Relaxed structures: Cmcm TiSi2(001) on I4/mcm Zr2Si(101)

6 cells of TiSi2(001) on 5 of Zr2Si(101), with [3-10] along [10-1]; the film is strained by −0.3% and −1.5% in the plane and +0.6% along its normal. The learned potential PET-MAD placed the film on the substrate, for up to three pairs of terminations. DFT then relaxed up to 6 Å on each side of the interface, with the rest of the substrate held and the rest of the film rigid, and the same atoms of each slab alone.

The interface (114 Si, 42 Ti and 60 Zr atoms), relaxed in r2SCAN+rVV10:
216
Lattice="6.6733 5.2154 0 -13.5267 10.4308 0 0 0 38.4" pbc="T T F"
Zr 0.395 3.161 7.364
Zr -9.055 8.377 7.364
Zr -3.681 8.377 7.364
Zr 1.694 8.377 7.364
Zr -7.757 13.592 7.364
Si 0.421 0.385 7.576
Si -3.655 5.601 7.576
Si 1.72 5.601 7.576
Si -7.731 10.816 7.576
Si -2.356 10.816 7.576
Zr -6.328 6.293 8.061
Zr -0.954 6.293 8.061
Zr 4.421 6.293 8.061
Zr -10.404 11.508 8.061
Zr -5.03 11.508 8.061
Zr -2.208 3.783 9.266
Zr 3.167 3.783 9.266
Zr -11.659 8.998 9.266
Zr -6.284 8.998 9.266
Zr -0.91 8.998 9.266
Si -4.898 4.581 9.684
Si 0.476 4.581 9.684
Si 5.851 4.581 9.684
Si -8.974 9.796 9.684
Si -3.6 9.796 9.684
Zr 0.58 1.792 10.044
Zr -8.871 7.008 10.044
Zr -3.496 7.008 10.044
Zr 1.879 7.008 10.044
Zr -7.572 12.223 10.044
Zr -6.297 6.343 11.358
Zr -0.922 6.343 11.358
Zr 4.452 6.343 11.358
Zr -10.373 11.559 11.358
Zr -4.998 11.559 11.358
Si -0.828 3.555 11.739
Si 4.547 3.555 11.739
Si -10.279 8.771 11.739
Si -4.904 8.771 11.739
Si 0.471 8.771 11.739
Zr -3.517 4.331 12.124
Zr 1.858 4.331 12.124
Zr -7.593 9.546 12.124
Zr -2.218 9.546 12.124
Zr -6.294 14.762 12.124
Zr 0.576 1.766 13.425
Zr -8.908 6.967 13.418
Zr -3.506 6.969 13.398
Zr 1.846 6.976 13.427
Zr -7.598 12.194 13.483
Si -2.131 2.536 13.767
Si 3.255 2.547 13.845
Si -6.221 7.749 13.754
Si -0.812 7.741 13.809
Si -4.915 12.967 13.806
Zr -6.111 4.949 14.184
Zr -0.702 4.958 14.192
Zr 4.65 4.953 14.194
Zr -10.194 10.176 14.227
Zr -4.836 10.178 14.22
Zr -3.558 4.322 15.414
Zr -7.61 9.548 15.457
Zr -2.232 9.512 15.464
Zr -6.32 14.725 15.493
Zr 1.861 4.345 15.577
Si -7.498 6.692 15.823
Si 3.252 6.758 15.799
Si 1.953 1.547 15.92
Si -2.096 6.685 15.864
Si -6.223 11.97 16.015
Zr -0.72 2.356 16.137
Zr -4.792 7.511 16.071
Zr -3.53 12.693 16.201
Zr 0.566 7.539 16.294
Zr -8.894 12.77 16.321
Zr 4.642 5.108 17.587
Zr -10.333 10.18 17.689
Zr -4.814 10.183 17.745
Si 0.586 0.509 17.773
Zr -6.101 5.04 17.801
Zr -0.68 4.983 17.846
Si -3.421 5.745 17.765
Si -2.107 10.896 17.901
Zr -3.294 3.033 18.083
Si 1.983 5.879 18.072
Zr -7.52 8.13 18.086
Si -7.601 10.852 18.062
Zr -1.994 8.128 18.186
Zr 2.047 2.999 18.368
Zr -6.3 13.407 18.544
Si -4.863 7.601 18.727
Si -0.8 2.238 18.912
Si -3.573 12.854 18.962
Si 4.917 3.916 20.05
Si -2.105 5.853 20.064
Ti 0.383 7.318 20.123
Si 1.316 4.845 20.199
Ti 0.389 0.366 20.322
Ti 3.664 6.354 20.285
Si -0.852 9.703 20.257
Si -4.176 3.742 20.408
Si -8.297 7.382 20.438
Ti -9.466 9.756 20.443
Si -4.191 10.673 20.417
Si -7.46 11.488 20.379
Si -10.833 11.943 20.396
Ti -6.28 9.093 20.509
Ti -3.141 8.257 20.591
Si 0.837 2.257 22.002
Ti 3.044 3.744 22.003
Si 5.224 5.397 22.035
Si 1.856 6.319 22.044
Si 0.808 9.178 22.04
Si -11.567 9.642 21.958
Si -2.437 3.091 22.053
Ti -0.353 4.678 22.122
Si -1.411 7.123 22.07
Si -2.496 10.137 22.119
Si -5.838 11.046 22.12
Si -9.201 11.818 22.096
Ti -3.64 12.526 22.145
Ti -7.115 13.384 22.084
Ti -3.641 5.492 22.193
Ti -6.981 6.304 22.216
Si -4.897 7.85 22.157
Si -8.093 8.92 22.236
Si -10.965 12.294 23.832
Ti 0.43 0.335 23.881
Si -0.765 2.703 23.864
Si -4.111 3.566 23.87
Si 4.881 3.921 23.871
Si 1.532 4.783 23.862
Si -1.81 5.658 23.911
Ti 3.731 6.414 23.901
Ti 0.382 7.289 23.931
Si -8.54 7.366 23.942
Ti -2.983 8.172 23.912
Si -0.821 9.642 23.915
Ti -9.732 9.924 23.911
Si -4.169 10.57 23.914
Si -7.548 11.438 23.913
Si -5.255 13.5 23.877
Si -5.182 6.475 23.97
Ti -6.319 9.067 23.957
Si 0.915 2.267 25.702
Si -2.452 3.137 25.702
Ti 3.081 3.755 25.702
Ti -0.286 4.624 25.702
Si 5.285 5.421 25.702
Ti -3.653 5.493 25.702
Si 1.919 6.29 25.702
Ti -7.019 6.362 25.702
Si -1.448 7.159 25.702
Si -4.815 8.028 25.702
Si -8.181 8.898 25.702
Si 0.855 9.221 25.702
Si -11.548 9.767 25.702
Si -2.512 10.091 25.702
Si -5.878 10.96 25.702
Si -9.245 11.829 25.702
Ti -3.713 12.447 25.702
Ti -7.079 13.316 25.702
Ti 0.443 0.365 27.446
Ti 3.749 6.45 27.446
Ti 0.382 7.319 27.446
Ti -2.984 8.188 27.446
Ti -6.351 9.057 27.446
Ti -9.717 9.927 27.446
Si -0.761 2.717 27.466
Si -4.127 3.586 27.466
Si 4.905 3.882 27.469
Si 1.539 4.751 27.469
Si -1.828 5.62 27.469
Si -5.195 6.49 27.469
Si -8.561 7.359 27.469
Si -0.821 9.671 27.466
Si -4.188 10.54 27.466
Si -7.554 11.409 27.466
Si -10.921 12.278 27.466
Si -5.255 13.444 27.469
Si 5.281 5.418 29.236
Si 1.915 6.288 29.236
Si -1.452 7.157 29.236
Si -4.819 8.026 29.236
Si -8.185 8.895 29.236
Si -11.552 9.765 29.236
Si 0.915 2.261 29.289
Si -2.452 3.131 29.289
Ti 3.081 3.771 29.256
Ti -0.286 4.64 29.256
Ti -3.653 5.509 29.256
Ti -7.019 6.379 29.256
Si 0.855 9.215 29.289
Si -2.512 10.085 29.289
Si -5.878 10.954 29.289
Si -9.245 11.823 29.289
Ti -3.713 12.463 29.256
Ti -7.079 13.332 29.256
Ti 0.436 0.349 30.96
Si -0.751 2.728 31.014
Si -4.118 3.597 31.014
Ti 3.743 6.434 30.96
Ti 0.376 7.303 30.96
Ti -2.991 8.172 30.96
Ti -6.357 9.041 30.96
Si -0.812 9.682 31.014
Ti -9.724 9.911 30.96
Si -4.178 10.551 31.014
Si -7.545 11.42 31.014
Si -10.912 12.289 31.014
Si 4.938 4.072 31.153
Si 1.572 4.941 31.153
Si -1.795 5.81 31.153
Si -5.162 6.679 31.153
Si -8.528 7.549 31.153
Si -5.222 13.633 31.153

The strained slab of Cmcm TiSi2(001) alone (84 Si and 42 Ti atoms), relaxed in r2SCAN+rVV10:
126
Lattice="6.6733 5.2154 0 -13.5267 10.4308 0 0 0 24" pbc="T T F"
Si 5.009 4.132 6.527
Si 1.643 5.001 6.527
Si -1.724 5.87 6.528
Si -5.091 6.739 6.528
Si -8.457 7.609 6.527
Si -5.151 13.693 6.528
Si -0.672 2.785 6.634
Si -4.038 3.654 6.634
Si -0.732 9.738 6.634
Si -4.098 10.608 6.634
Si -7.465 11.477 6.634
Si -10.832 12.346 6.634
Ti 0.507 0.413 6.707
Ti 3.814 6.497 6.707
Ti 0.447 7.366 6.707
Ti -2.92 8.236 6.707
Ti -6.286 9.105 6.707
Ti -9.653 9.974 6.707
Si 0.996 2.345 8.355
Si -2.371 3.214 8.355
Ti 3.156 3.86 8.405
Ti -0.211 4.729 8.405
Si 5.349 5.486 8.424
Ti -3.577 5.598 8.405
Si 1.983 6.355 8.424
Ti -6.944 6.468 8.405
Si -1.384 7.224 8.424
Si -4.751 8.093 8.424
Si -8.117 8.963 8.424
Si 0.936 9.299 8.355
Si -11.484 9.832 8.424
Si -2.431 10.168 8.355
Si -5.797 11.037 8.355
Si -9.164 11.907 8.355
Ti -3.637 12.552 8.405
Ti -7.004 13.421 8.405
Ti 0.511 0.428 10.218
Si -0.686 2.797 10.191
Si -4.052 3.667 10.191
Si 4.976 3.971 10.209
Si 1.61 4.84 10.209
Si -1.757 5.709 10.209
Ti 3.818 6.512 10.218
Si -5.124 6.579 10.209
Si -8.49 7.448 10.209
Ti 0.451 7.382 10.218
Ti -2.915 8.251 10.218
Ti -6.282 9.12 10.218
Si -0.746 9.751 10.191
Ti -9.649 9.989 10.218
Si -4.112 10.62 10.191
Si -7.479 11.49 10.191
Si -10.846 12.359 10.191
Si -5.184 13.532 10.209
Si 0.983 2.341 12.002
Si -2.383 3.211 12.002
Ti 3.149 3.829 12.003
Ti -0.218 4.698 12.003
Si 5.354 5.495 12.002
Ti -3.584 5.567 12.003
Ti -6.951 6.436 12.003
Si 1.987 6.364 12.002
Si -1.38 7.233 12.002
Si -4.746 8.102 12.002
Si -8.113 8.972 12.002
Si 0.923 9.295 12.002
Si -11.48 9.841 12.002
Si -2.443 10.165 12.002
Si -5.81 11.034 12.002
Si -9.177 11.903 12.002
Ti -3.644 12.521 12.003
Ti -7.011 13.39 12.003
Ti 0.511 0.439 13.746
Ti 3.817 6.524 13.746
Ti 0.451 7.393 13.746
Ti -2.916 8.262 13.746
Ti -6.283 9.131 13.746
Ti -9.649 10.001 13.746
Si -0.692 2.791 13.767
Si -4.059 3.66 13.767
Si 4.974 3.956 13.77
Si 1.607 4.825 13.77
Si -1.76 5.695 13.77
Si -5.127 6.564 13.77
Si -8.493 7.433 13.77
Si -0.753 9.745 13.767
Si -4.119 10.614 13.767
Si -7.486 11.483 13.767
Si -10.852 12.352 13.767
Si -5.186 13.518 13.77
Si 5.35 5.493 15.536
Si 1.983 6.362 15.536
Si -1.384 7.231 15.536
Si -4.75 8.1 15.536
Si -8.117 8.97 15.536
Si -11.484 9.839 15.536
Si 0.983 2.336 15.589
Si -2.383 3.205 15.589
Ti 3.149 3.845 15.557
Ti -0.218 4.714 15.557
Ti -3.584 5.583 15.557
Ti -6.951 6.453 15.557
Si 0.923 9.29 15.589
Si -2.443 10.159 15.589
Si -5.81 11.028 15.589
Si -9.177 11.897 15.589
Ti -3.644 12.537 15.557
Ti -7.011 13.407 15.557
Ti 0.504 0.423 17.261
Si -0.683 2.802 17.314
Si -4.05 3.671 17.314
Ti 3.811 6.508 17.261
Ti 0.444 7.377 17.261
Ti -2.922 8.246 17.261
Ti -6.289 9.116 17.261
Si -0.743 9.756 17.314
Ti -9.656 9.985 17.261
Si -4.11 10.625 17.314
Si -7.477 11.494 17.314
Si -10.843 12.363 17.314
Si 5.007 4.146 17.453
Si 1.64 5.015 17.453
Si -1.727 5.884 17.453
Si -5.093 6.753 17.453
Si -8.46 7.623 17.453
Si -5.153 13.707 17.453
